Relaxed structures from a DFT study of Ti(N(CH3)2)Cl2 adsorbed on Si-terminated C54-TiSi2(111)

They can include metastable forms and reference structures, such as a clean host or a free molecule. Learned potentials proposed many of the starting structures, and made any amorphous part.

A slab (C2Cl2H6NSi48Ti25, net moment 0.2 μB), relaxed in rev-vdW-DF2 with the first 30 atoms held:
84
Lattice="11.8869 0 0 -3.2621 11.4608 0 0 0 25" pbc="T T F"
Si 0.07 2.651 6
Si 6.014 2.651 6
Si 2.945 6.471 6
Si 8.889 6.471 6
Si -0.123 10.292 6
Si 5.82 10.292 6
Si 3.042 1.896 6.934
Si 8.986 1.896 6.934
Si -0.026 5.716 6.934
Si 5.917 5.716 6.934
Si 2.849 9.536 6.934
Si 8.792 9.536 6.934
Ti 5.072 0.384 7.256
Ti 11.016 0.384 7.256
Ti 2.004 4.204 7.256
Ti 7.947 4.204 7.256
Ti -1.065 8.024 7.256
Ti 4.879 8.024 7.256
Ti -0.968 3.448 8.19
Ti 4.975 3.448 8.19
Ti 1.907 7.269 8.19
Ti 7.85 7.269 8.19
Ti -1.162 11.089 8.19
Ti 4.782 11.089 8.19
Si 1.062 1.936 8.512
Si 7.005 1.936 8.512
Si 3.937 5.757 8.512
Si 9.88 5.757 8.512
Si 0.868 9.577 8.512
Si 6.812 9.577 8.512
Si 9.919 1.202 9.442
Si 0.943 5.038 9.441
Si 3.997 1.216 9.468
Si 6.852 5.045 9.453
Si 3.796 8.847 9.461
Si -2.131 8.857 9.465
Si 2.93 3.459 9.745
Si 8.834 3.47 9.725
Si -0.144 7.265 9.73
Si 5.801 7.287 9.745
Si 2.724 11.086 9.734
Si 8.668 11.101 9.732
Si -0.038 2.698 10.541
Si 5.902 2.711 10.519
Si 2.829 6.509 10.533
Si 8.753 6.518 10.53
Si -0.246 10.359 10.547
Si 5.687 10.331 10.555
Ti -1.087 4.997 11.027
Ti 7.946 1.191 11.132
Ti 1.789 8.815 11.139
Ti 1.989 1.208 11.19
Ti 4.879 5.002 11.159
Ti 7.749 8.834 11.159
Ti 10.89 0.426 11.896
Ti 4.931 0.454 11.897
Ti 1.803 4.241 11.889
Ti -1.168 8.123 11.885
Ti 4.718 8.077 11.899
Si 9.931 2.732 12.122
Ti 7.902 4.268 12.051
Si 3.789 2.765 12.291
Si 0.682 6.515 12.301
Si 6.675 6.563 12.308
Si -2.308 10.393 12.275
Si 3.624 10.395 12.261
Si 6.115 2.618 12.859
Si 3.026 6.422 12.888
Si 8.969 6.61 12.896
Si 0.033 10.252 12.912
Si 5.96 10.253 12.917
Si 0.243 2.562 13.147
Ti -1.118 4.786 13.872
Cl 8.646 3.979 14.637
N -0.012 2.878 14.913
H 10.187 1.602 15.077
H 1.815 3.941 15.11
Cl -0.323 6.129 15.521
C 11.028 1.955 15.689
C 1.188 3.249 15.689
H 1.779 2.347 15.927
H -0.268 1.083 16.018
H 10.624 2.467 16.576
H 0.896 3.746 16.625

A slab (C2Cl2H6NSi48Ti25, net moment 0.3 μB), relaxed in rev-vdW-DF2 with the first 30 atoms held:
84
Lattice="11.8869 0 0 -3.2621 11.4608 0 0 0 25" pbc="T T F"
Si 0.07 2.651 6
Si 6.014 2.651 6
Si 2.945 6.471 6
Si 8.889 6.471 6
Si -0.123 10.292 6
Si 5.82 10.292 6
Si 3.042 1.896 6.934
Si 8.986 1.896 6.934
Si -0.026 5.716 6.934
Si 5.917 5.716 6.934
Si 2.849 9.536 6.934
Si 8.792 9.536 6.934
Ti 5.072 0.384 7.256
Ti 11.016 0.384 7.256
Ti 2.004 4.204 7.256
Ti 7.947 4.204 7.256
Ti -1.065 8.024 7.256
Ti 4.879 8.024 7.256
Ti -0.968 3.448 8.19
Ti 4.975 3.448 8.19
Ti 1.907 7.269 8.19
Ti 7.85 7.269 8.19
Ti -1.162 11.089 8.19
Ti 4.782 11.089 8.19
Si 1.062 1.936 8.512
Si 7.005 1.936 8.512
Si 3.937 5.757 8.512
Si 9.88 5.757 8.512
Si 0.868 9.577 8.512
Si 6.812 9.577 8.512
Si 9.92 1.203 9.441
Si 0.942 5.039 9.443
Si 3.997 1.216 9.468
Si 6.853 5.045 9.454
Si 3.796 8.847 9.461
Si -2.132 8.858 9.465
Si 2.93 3.459 9.746
Si 8.835 3.471 9.726
Si -0.143 7.268 9.729
Si 5.802 7.287 9.745
Si 2.724 11.086 9.734
Si 8.668 11.102 9.732
Si -0.038 2.701 10.542
Si 5.903 2.712 10.521
Si 2.83 6.51 10.534
Si 8.753 6.519 10.528
Si -0.247 10.36 10.548
Si 5.688 10.332 10.555
Ti -1.087 5.003 11.036
Ti 7.946 1.191 11.132
Ti 1.789 8.816 11.141
Ti 1.989 1.208 11.19
Ti 4.879 5.001 11.158
Ti 7.749 8.834 11.159
Ti 10.89 0.425 11.896
Ti 4.933 0.453 11.897
Ti 1.805 4.24 11.891
Ti -1.168 8.121 11.884
Ti 4.719 8.077 11.899
Ti 7.899 4.265 12.047
Si 9.931 2.73 12.122
Si 3.792 2.764 12.291
Si 0.69 6.517 12.294
Si 6.673 6.561 12.309
Si -2.307 10.392 12.275
Si 3.627 10.395 12.261
Si 6.118 2.614 12.861
Si 3.03 6.42 12.89
Si 8.967 6.608 12.893
Si 0.035 10.251 12.912
Si 5.962 10.251 12.917
Si 0.245 2.554 13.151
Ti -1.123 4.768 13.873
Cl 8.646 3.978 14.648
N -0.018 2.873 14.918
H 10.179 1.599 15.078
H 1.815 3.925 15.12
Cl -0.283 6.148 15.471
C 11.02 1.951 15.691
C 1.177 3.244 15.7
H -0.279 1.076 16.019
H 1.76 2.34 15.953
H 10.617 2.461 16.58
H 0.881 3.753 16.628

A slab (C2Cl2H6NSi48Ti25), relaxed in rev-vdW-DF2 with the first 30 atoms held:
84
Lattice="11.8869 0 0 -3.2621 11.4608 0 0 0 25" pbc="T T F"
Si 0.07 2.651 6
Si 6.014 2.651 6
Si 2.945 6.471 6
Si 8.889 6.471 6
Si -0.123 10.292 6
Si 5.82 10.292 6
Si 3.042 1.896 6.934
Si 8.986 1.896 6.934
Si -0.026 5.716 6.934
Si 5.917 5.716 6.934
Si 2.849 9.536 6.934
Si 8.792 9.536 6.934
Ti 5.072 0.384 7.256
Ti 11.016 0.384 7.256
Ti 2.004 4.204 7.256
Ti 7.947 4.204 7.256
Ti -1.065 8.024 7.256
Ti 4.879 8.024 7.256
Ti -0.968 3.448 8.19
Ti 4.975 3.448 8.19
Ti 1.907 7.269 8.19
Ti 7.85 7.269 8.19
Ti -1.162 11.089 8.19
Ti 4.782 11.089 8.19
Si 1.062 1.936 8.512
Si 7.005 1.936 8.512
Si 3.937 5.757 8.512
Si 9.88 5.757 8.512
Si 0.868 9.577 8.512
Si 6.812 9.577 8.512
Si 9.932 1.215 9.436
Si 4.002 1.213 9.462
Si 0.922 5.032 9.457
Si 6.869 5.03 9.46
Si -2.131 8.847 9.46
Si 3.794 8.841 9.46
Si 2.914 3.451 9.735
Si 8.867 3.46 9.723
Si -0.139 7.279 9.739
Si 5.793 7.273 9.738
Si 2.735 11.091 9.736
Si 8.674 11.081 9.722
Si 5.891 2.702 10.544
Si 2.818 6.52 10.545
Si 8.779 6.513 10.541
Si -0.234 10.349 10.528
Si 5.698 10.343 10.546
Si -0.071 2.709 10.559
Ti 1.99 1.188 11.139
Ti 7.935 1.192 11.123
Ti -1.077 5.003 11.12
Ti 4.868 5.002 11.129
Ti 1.8 8.828 11.149
Ti 7.74 8.803 11.103
Ti 10.896 0.45 11.872
Ti 4.937 0.454 11.892
Ti 1.826 4.228 11.906
Ti 7.831 4.253 11.898
Ti -1.202 8.096 11.9
Ti 4.743 8.088 11.918
Si 3.822 2.755 12.266
Si 9.848 2.753 12.251
Si 0.742 6.557 12.269
Si 6.69 6.554 12.257
Si -2.38 10.367 12.32
Si 3.643 10.411 12.268
Si 6.168 2.6 12.904
Si 3.076 6.4 12.903
Si 9.015 6.454 12.906
Si 5.99 10.248 12.892
Si -0.022 10.267 12.884
Si 0.307 2.433 13.052
Ti 10.992 0.38 14.579
H 2.131 0.902 14.796
N 0.335 2.047 14.921
H 10.689 3.473 15.312
C 1.688 1.691 15.42
H 2.346 2.576 15.379
Cl 9.081 0.971 15.575
Cl 8.662 10.074 15.565
C -0.231 3.159 15.727
H 0.463 4.017 15.709
H 1.62 1.331 16.458
H -0.381 2.83 16.767

A slab (C2Cl2H6NSi48Ti25), relaxed in rev-vdW-DF2 with the first 30 atoms held:
84
Lattice="11.8869 0 0 -3.2621 11.4608 0 0 0 25" pbc="T T F"
Si 0.07 2.651 6
Si 6.014 2.651 6
Si 2.945 6.471 6
Si 8.889 6.471 6
Si -0.123 10.292 6
Si 5.82 10.292 6
Si 3.042 1.896 6.934
Si 8.986 1.896 6.934
Si -0.026 5.716 6.934
Si 5.917 5.716 6.934
Si 2.849 9.536 6.934
Si 8.792 9.536 6.934
Ti 5.072 0.384 7.256
Ti 11.016 0.384 7.256
Ti 2.004 4.204 7.256
Ti 7.947 4.204 7.256
Ti -1.065 8.024 7.256
Ti 4.879 8.024 7.256
Ti -0.968 3.448 8.19
Ti 4.975 3.448 8.19
Ti 1.907 7.269 8.19
Ti 7.85 7.269 8.19
Ti -1.162 11.089 8.19
Ti 4.782 11.089 8.19
Si 1.062 1.936 8.512
Si 7.005 1.936 8.512
Si 3.937 5.757 8.512
Si 9.88 5.757 8.512
Si 0.868 9.577 8.512
Si 6.812 9.577 8.512
Si 4.024 1.213 9.444
Si 9.909 1.235 9.444
Si 0.92 5.024 9.461
Si 6.859 5.033 9.455
Si -2.155 8.854 9.462
Si 3.805 8.853 9.461
Si 2.919 3.431 9.736
Si 8.865 3.479 9.729
Si -0.145 7.275 9.745
Si 5.789 7.27 9.731
Si 2.743 11.097 9.746
Si 8.612 11.114 9.72
Si 5.897 2.694 10.519
Si 2.817 6.515 10.53
Si -0.187 10.329 10.546
Si 5.695 10.355 10.506
Si -0.062 2.684 10.578
Si 8.767 6.51 10.553
Ti 2.004 1.135 11.016
Ti 7.922 1.185 11.148
Ti 4.86 4.992 11.137
Ti 7.731 8.82 11.123
Ti -1.064 4.994 11.172
Ti 1.818 8.82 11.155
Ti 4.913 0.453 11.889
Ti 1.844 4.248 11.885
Ti 7.77 4.267 11.883
Ti -1.193 8.077 11.913
Ti 4.734 8.098 11.896
Ti 10.982 0.52 12.057
Si -2.233 10.378 12.072
Si 9.747 2.751 12.247
Si 0.745 6.567 12.281
Si 6.678 6.575 12.253
Si 3.588 10.401 12.302
Si 3.706 2.714 12.35
Si 5.921 10.29 12.836
Si 6.068 2.643 12.875
Si 3.073 6.421 12.881
Si 9.008 6.441 12.915
Si 0.01 10.254 12.963
Si -0.012 3.099 13.162
Ti 1.749 1.342 13.854
Cl 8.612 11.329 14.482
N 0.242 2.968 14.941
H 1.87 4.333 14.953
H 10.344 1.874 15.294
Cl 3.212 1.489 15.576
C 1.032 4.028 15.595
C 11.035 2.541 15.825
H 0.399 4.91 15.798
H 10.47 3.426 16.167
H 1.446 3.652 16.543
H -0.454 2.013 16.706
